Relaxed surfaces of Fe10AlB3 (Fm-3m)

Miller indices refer to the conventional cell with roughly a = 10.6 Å. A slab's termination, or an adsorbate's site, needn't be the most stable one. Unless it was free, the lattice is the bulk crystal's, which may come from another functional.

A (111) slab (4 Al, 12 B and 40 Fe atoms, net moment 99.4 μB), relaxed in r2SCAN:
56
Lattice="7.522 0 0 -3.761 6.5142 0 0 0 25.0138" pbc="T T F"
Fe 2.071 1.196 7.083
Fe 5.451 1.196 7.083
Fe 3.761 4.123 7.083
Fe 0 2.72 7.37
Fe -1.405 5.154 7.37
Fe 1.405 5.154 7.37
B 3.761 0.169 7.702
B 2.027 3.172 7.702
B 5.495 3.172 7.702
Al 0 0 7.926
Fe 3.761 2.171 8.396
Fe 2.49 0.044 9.436
Fe 5.032 0.044 9.436
Fe 1.283 2.134 9.436
Fe 6.239 2.134 9.436
Fe 2.554 4.336 9.436
Fe 4.968 4.336 9.436
Fe 0 0 10.416
Al 3.761 2.171 10.868
B 0 1.967 11.115
B -2.058 5.531 11.115
B 2.058 5.531 11.115
Fe -1.278 3.605 11.513
Fe 1.278 3.605 11.513
Fe 0 5.818 11.513
Fe 1.74 1.005 11.806
Fe 5.782 1.005 11.806
Fe 3.761 4.505 11.806
Fe 0 2.01 13.207
Fe -2.021 5.509 13.207
Fe 2.021 5.509 13.207
Fe 3.761 0.696 13.501
Fe 2.483 2.909 13.501
Fe 5.039 2.909 13.501
B 1.703 0.983 13.898
B 5.819 0.983 13.898
B 3.761 4.547 13.898
Al 0 4.343 14.145
Fe 0 0 14.598
Fe -1.207 2.178 15.578
Fe 1.207 2.178 15.578
Fe -2.478 4.38 15.578
Fe 2.478 4.38 15.578
Fe -1.271 6.471 15.578
Fe 1.271 6.471 15.578
Fe 0 4.343 16.618
Al 0 0 17.088
B -1.734 3.342 17.311
B 1.734 3.342 17.311
B 0 6.345 17.311
Fe 2.356 1.36 17.644
Fe 5.166 1.36 17.644
Fe 3.761 3.794 17.644
Fe 0 2.391 17.931
Fe -1.69 5.318 17.931
Fe 1.69 5.318 17.931

A (210) slab (10 Al, 30 B and 100 Fe atoms, net moment 244.2 μB), relaxed in r2SCAN with the first 49 atoms held:
140
Lattice="10.6377 0 0 -5.3188 11.8933 0 0 0 26.3551" pbc="T T F"
B 5.319 11.669 11.072
Al -2.659 5.947 11.184
Al 2.659 5.947 11.184
B 5.319 0.224 11.296
Fe 1.805 0.764 11.566
Fe 8.833 0.764 11.566
Fe 0 4.8 11.566
Fe -1.805 8.707 11.609
Fe 1.805 8.707 11.609
Fe -4.098 10.061 11.632
Fe 4.098 10.061 11.632
Fe 4.098 4.016 11.827
Fe 6.54 4.016 11.827
B 5.319 8.437 12.149
Fe 5.319 6.329 12.33
B 2.91 2.379 12.373
B 7.728 2.379 12.373
Fe 0 10.322 12.416
B 0 8.213 12.597
Fe 4.098 0.741 12.919
Fe 6.54 0.741 12.919
Fe -1.221 6.59 13.114
Fe 1.221 6.59 13.114
Fe -3.514 7.943 13.137
Fe 3.514 7.943 13.137
Fe 1.805 3.993 13.18
Fe 8.833 3.993 13.18
Fe 5.319 11.85 13.18
B 5.319 4.533 13.451
Al -2.659 10.704 13.563
Al 2.659 10.704 13.563
B 0 4.981 13.675
Fe 3.514 5.521 13.945
Fe 7.124 5.521 13.945
Fe 5.319 9.558 13.945
Fe 1.805 1.571 13.988
Fe 8.833 1.571 13.988
Fe 4.098 2.925 14.011
Fe 6.54 2.925 14.011
Fe -1.221 8.774 14.206
Fe 1.221 8.774 14.206
B 5.319 1.301 14.528
Fe 0 11.086 14.709
Fe 0 3.186 14.795
B -2.409 7.136 14.752
B 2.409 7.136 14.752
B 0 1.077 14.976
Fe -1.221 5.498 15.298
Fe 1.221 5.498 15.298
Fe -1.507 6.656 7.285
Fe 1.507 6.656 7.285
B 2.385 4.794 7.693
B 8.252 4.794 7.693
Fe 0 0.721 7.809
B 5.319 10.412 8.008
Fe -1.284 3.14 8.167
Fe 1.284 3.14 8.167
Fe 3.991 8.881 8.274
Fe 6.647 8.881 8.274
Fe 5.319 2.294 8.447
Fe -1.84 10.45 8.416
Fe 1.84 10.45 8.416
Fe 3.56 6.274 8.504
Fe 7.078 6.274 8.504
B 0 7.108 8.727
Al 2.769 1.16 8.759
Al 7.869 1.16 8.759
B 5.319 7.369 8.809
Fe 3.497 3.858 9.149
Fe 7.141 3.858 9.149
Fe 5.319 0.08 9.189
Fe -1.188 5.347 9.234
Fe 1.188 5.347 9.234
Fe -1.867 7.851 9.288
Fe 1.867 7.851 9.288
Fe -4.066 11.142 9.392
Fe 4.066 11.142 9.392
B 0 3.71 9.747
Fe 0 9.437 9.81
Fe 0 1.603 9.908
Fe 5.319 5.549 10.024
B -2.917 9.529 9.988
B 2.917 9.529 9.988
B 5.319 3.471 10.205
Fe 4.114 7.881 10.499
Fe 6.524 7.881 10.499
Fe 4.094 1.839 10.74
Fe 6.544 1.839 10.74
Fe 1.813 3.213 10.768
Fe 8.825 3.213 10.768
Fe 0 7.05 10.829
Fe -1.813 11.149 10.818
Fe 1.813 11.149 10.818
Fe 3.521 0.812 15.509
Fe 7.117 0.812 15.509
Fe -4.092 11.341 15.53
Fe 4.092 11.341 15.53
Fe 5.319 4.722 15.566
Fe -3.546 8.731 15.593
Fe 3.546 8.731 15.593
B 0 9.285 15.791
Al 2.716 3.605 15.98
Al 7.922 3.605 15.98
B 5.319 9.755 16.132
Fe 5.319 2.467 16.271
Fe -1.817 10.282 16.281
Fe 1.817 10.282 16.281
Fe 3.531 6.336 16.423
Fe 7.107 6.336 16.423
Fe -1.207 7.668 16.355
Fe 1.207 7.668 16.355
Fe 1.243 1.645 16.609
Fe 9.395 1.645 16.609
B 0 6.031 16.904
Fe 0 3.933 17.107
B 2.464 0.005 17.164
B 8.174 0.005 17.164
B 5.319 5.874 17.342
Fe 5.319 8.011 17.355
Fe -4.051 10.249 17.744
Fe 4.051 10.249 17.744
Fe -1.812 5.554 17.84
Fe 1.812 5.554 17.84
Fe 3.592 1.71 17.883
Fe 7.046 1.71 17.883
Fe 0 9.483 17.853
Fe 4.09 4.307 17.955
Fe 6.548 4.307 17.955
Al -2.564 8.322 18.237
Al 2.564 8.322 18.237
B 0 2.134 18.294
B 5.319 2.73 18.35
Fe 1.832 3.171 18.587
Fe 8.806 3.171 18.587
Fe 0 7.305 18.564
Fe -1.859 10.89 18.721
Fe 1.859 10.89 18.721
Fe 1.3 0.605 18.809
Fe 9.338 0.605 18.809
B 5.319 10.986 19.066

A (110) slab (6 Al, 18 B and 60 Fe atoms, net moment 147.5 μB), relaxed in r2SCAN with the first 28 atoms held:
84
Lattice="7.522 0 0 0 10.6377 0 0 0 24.2147" pbc="T T F"
Fe 2.035 1.221 10.831
Fe 5.487 1.221 10.831
B 3.761 2.409 10.831
Al 0 2.659 10.831
Fe 1.208 5.319 10.831
Fe 6.314 5.319 10.831
Al 0 7.978 10.831
B 3.761 8.229 10.831
Fe 2.035 9.417 10.831
Fe 5.487 9.417 10.831
Fe 0 0 12.039
Fe 2.485 3.514 12.107
Fe 5.037 3.514 12.107
Fe 2.485 7.124 12.107
Fe 5.037 7.124 12.107
B 2.058 0 12.534
B 5.464 0 12.534
Fe 3.761 1.221 12.557
Fe 3.761 9.417 12.557
Fe 0 4.098 12.866
B 1.703 5.319 12.889
B 5.819 5.319 12.889
Fe 0 6.54 12.866
Fe 1.276 1.805 13.316
Fe 6.246 1.805 13.316
Fe 1.276 8.833 13.316
Fe 6.246 8.833 13.316
Fe 3.761 5.319 13.384
Fe 2.611 0 7.126
Fe 4.911 0 7.126
Fe 1.699 4.017 7.087
Fe 5.823 4.017 7.087
Fe 1.699 6.621 7.087
Fe 5.823 6.621 7.087
Al 3.761 2.59 7.175
B 0 2.907 7.157
B 0 7.731 7.157
Al 3.761 8.047 7.175
Fe 3.761 5.319 8.06
Fe 1.296 1.82 8.286
Fe 6.226 1.82 8.286
Fe 1.296 8.818 8.286
Fe 6.226 8.818 8.286
Fe 0 4.137 8.803
B 1.733 5.319 8.761
B 5.789 5.319 8.761
Fe 0 6.5 8.803
B 2.036 0 9.148
B 5.486 0 9.148
Fe 3.761 1.201 9.147
Fe 3.761 9.437 9.147
Fe 0 0 9.588
Fe 2.497 3.526 9.556
Fe 5.025 3.526 9.556
Fe 2.497 7.112 9.556
Fe 5.025 7.112 9.556
Fe 2.573 0 14.575
Fe 4.949 0 14.575
Al 3.761 2.63 14.618
B 0 2.879 14.609
Fe 1.705 4.097 14.62
Fe 5.817 4.097 14.62
Fe 1.705 6.541 14.62
Fe 5.817 6.541 14.62
B 0 7.759 14.609
Al 3.761 8.008 14.618
Fe 1.36 1.807 15.843
Fe 6.161 1.807 15.843
Fe 3.761 5.319 15.81
Fe 1.36 8.831 15.843
Fe 6.161 8.831 15.843
Fe 0 4.009 16.398
B 1.655 5.319 16.356
B 5.867 5.319 16.356
Fe 0 6.629 16.398
B 2.084 0 16.627
B 5.438 0 16.627
Fe 3.761 1.23 16.702
Fe 3.761 9.408 16.702
Fe 0 0 16.898
Fe 2.537 3.51 16.985
Fe 4.985 3.51 16.985
Fe 2.537 7.128 16.985
Fe 4.985 7.128 16.985

A (331) slab (10 Al, 30 B and 100 Fe atoms, net moment 245.5 μB), relaxed in r2SCAN with the first 56 atoms held:
140
Lattice="7.522 0 0 3.761 16.3937 0 0 0 27.3443" pbc="T T F"
Fe 7.522 1.14 11.297
Fe 4.969 12.08 11.341
Fe 10.075 12.08 11.341
Fe 3.761 6.625 11.385
Fe 3.761 2.447 11.521
B 2.058 1.254 11.778
B 5.464 1.254 11.778
B 7.522 9.247 12.008
Al 3.761 9.491 11.951
Fe 3.761 0.071 12.081
Fe 1.276 3.19 12.125
Fe 6.246 3.19 12.125
Fe 6.246 14.129 12.169
Fe 8.798 14.129 12.169
Fe 5.796 8.091 12.281
Fe 9.248 8.091 12.281
Fe 1.726 5.714 12.841
Fe 5.796 5.714 12.841
Fe 6.246 10.615 12.997
Fe 8.798 10.615 12.997
Fe 3.761 13.735 13.041
Fe 5.037 16.07 12.953
Fe 10.007 16.07 12.953
B 7.522 4.558 13.114
Al 3.761 4.314 13.171
B 5.464 12.552 13.344
B 9.58 12.552 13.344
Fe 3.761 11.358 13.601
Fe 3.761 7.18 13.737
Fe 2.553 1.726 13.781
Fe 4.969 1.726 13.781
Fe 7.522 12.665 13.825
Fe 7.522 8.487 13.961
B 1.703 7.293 14.219
B 5.819 7.293 14.219
B 3.761 15.287 14.449
Al 7.522 15.531 14.391
Fe 7.522 6.111 14.521
Fe 1.276 3.775 14.609
Fe 6.246 3.775 14.609
Fe 2.485 9.23 14.565
Fe 5.037 9.23 14.565
Fe 5.487 14.131 14.721
Fe 9.557 14.131 14.721
Fe 5.487 11.754 15.282
Fe 9.557 11.754 15.282
Fe 1.276 0.262 15.438
Fe 6.246 0.262 15.438
Fe 2.485 5.716 15.393
Fe 5.037 5.716 15.393
Fe 3.761 3.381 15.482
Al 7.522 10.354 15.612
B 3.761 10.598 15.554
B 2.058 2.198 15.784
B 5.464 2.198 15.784
Fe 3.761 1.004 16.042
B 3.761 13.64 7.25
Fe 5.417 12.472 7.416
Fe 9.627 12.472 7.416
Al 7.522 13.777 7.437
Fe 5.46 9.936 8.013
Fe 9.584 9.936 8.013
Fe 3.761 1.678 8.123
Fe 5.056 14.959 8.139
Fe 9.988 14.959 8.139
B 3.761 8.873 8.325
B 2.049 0.505 8.439
B 5.473 0.505 8.439
Al 7.522 8.567 8.417
Fe 7.522 11.424 8.675
Fe 7.522 15.764 8.742
Fe 7.522 0.65 8.901
Fe 6.373 6.074 8.942
Fe 8.671 6.074 8.942
Fe 3.761 12.768 9.122
B 5.489 11.596 9.337
B 9.555 11.596 9.337
B 3.761 3.2 9.544
Al 7.522 3.444 9.621
Fe 3.761 10.455 9.64
Fe 2.468 8.076 9.676
Fe 5.054 8.076 9.676
Fe 6.238 13.53 9.73
Fe 8.806 13.53 9.73
Fe 2.04 2.071 9.819
Fe 5.482 2.071 9.819
Fe 5.793 16.081 10.398
Fe 9.251 16.081 10.398
Fe 2.475 4.54 10.48
Fe 5.047 4.54 10.48
Fe 6.254 10.03 10.519
Fe 8.79 10.03 10.519
Fe 7.522 7.674 10.66
Al 3.761 14.665 10.713
B 7.522 14.929 10.666
B 1.727 6.505 10.925
B 5.795 6.505 10.925
Fe 7.522 5.318 11.176
Fe 6.336 7.756 16.202
Fe 8.708 7.756 16.202
Fe 7.522 13.234 16.172
Fe 7.522 2.345 16.253
Fe 3.761 14.6 16.459
B 5.443 13.324 16.651
B 9.601 13.324 16.651
Al 7.522 5.199 16.848
B 3.761 4.967 16.892
Fe 2.42 9.796 17.022
Fe 5.102 9.796 17.022
Fe 6.252 15.245 17.016
Fe 8.792 15.245 17.016
Fe 3.761 12.086 17.128
Fe 2.064 3.768 17.184
Fe 5.458 3.768 17.184
Fe 1.944 1.346 17.714
Fe 5.578 1.346 17.714
Fe 6.299 11.689 17.711
Fe 8.745 11.689 17.711
B 3.761 0.244 17.945
Fe 2.4 6.291 17.85
Fe 5.122 6.291 17.85
Fe 7.522 9.432 17.968
B 5.845 8.225 18.199
B 9.199 8.225 18.199
Fe 3.761 8.27 18.489
Fe 7.522 7.044 18.563
Fe 4.936 13.85 18.624
Fe 10.108 13.85 18.624
Fe 7.522 2.833 18.659
Al 3.761 16.16 18.701
Fe 3.761 4.293 18.897
B 2.116 2.989 19.12
B 5.406 2.989 19.12
Fe 1.219 4.886 19.342
Fe 6.302 4.886 19.342
Fe 3.761 1.732 19.399
Fe 6.219 15.925 19.428
Fe 8.825 15.925 19.428
Fe 1.303 1.446 20.23
Fe 6.219 1.446 20.23

A (111) slab with Cl added as an adsorbate (4 Al, 12 B, 1 Cl and 40 Fe atoms, net moment 97.1 μB), relaxed in r2SCAN with the first 28 atoms held:
57
Lattice="7.522 0 0 -3.761 6.5142 0 0 0 25.4668" pbc="T T F"
Fe 0 0 5.77
B 1.707 0.985 6.517
B 5.815 0.985 6.517
B 3.761 4.543 6.517
Al 0 4.343 6.777
Fe 3.761 0.684 6.908
Fe 2.473 2.915 6.908
Fe 5.049 2.915 6.908
Fe 0 1.951 7.221
Fe -2.071 5.539 7.221
Fe 2.071 5.539 7.221
Fe 1.724 0.995 8.634
Fe 5.798 0.995 8.634
Fe 3.761 4.524 8.634
Fe -1.303 3.591 8.948
Fe 1.303 3.591 8.948
Fe 0 5.847 8.948
B 0 1.967 9.325
B -2.058 5.531 9.325
B 2.058 5.531 9.325
Al 3.761 2.171 9.47
Fe 0 0 10.049
Fe 2.485 0.039 11.005
Fe 5.037 0.039 11.005
Fe 1.276 2.132 11.005
Fe 6.246 2.132 11.005
Fe 2.553 4.343 11.005
Fe 4.969 4.343 11.005
Fe 3.761 2.176 11.946
Al 3.761 6.505 12.557
B 3.761 0.209 12.686
B 2.059 3.158 12.695
B 5.463 3.158 12.695
Fe 0 2.86 13.06
Fe -1.29 5.092 13.071
Fe 1.29 5.092 13.071
Fe 2.056 1.195 13.379
Fe 5.466 1.195 13.379
Fe 3.761 4.13 13.39
Fe 3.761 0.111 14.791
Fe 1.951 3.216 14.813
Fe 5.571 3.216 14.813
Fe 0 1.467 15.051
Fe -2.494 5.796 15.065
Fe 2.494 5.796 15.065
B 2.077 1.219 15.439
B 5.445 1.219 15.439
B 3.761 4.126 15.44
Al 0 4.37 16.142
Fe 3.761 2.178 16.301
Fe -1.265 2.261 17.096
Fe 1.265 2.261 17.096
Fe -2.453 4.3 17.073
Fe 2.453 4.3 17.073
Fe -1.176 6.495 17.065
Fe 1.176 6.495 17.065
Cl 0 1.636 18.899
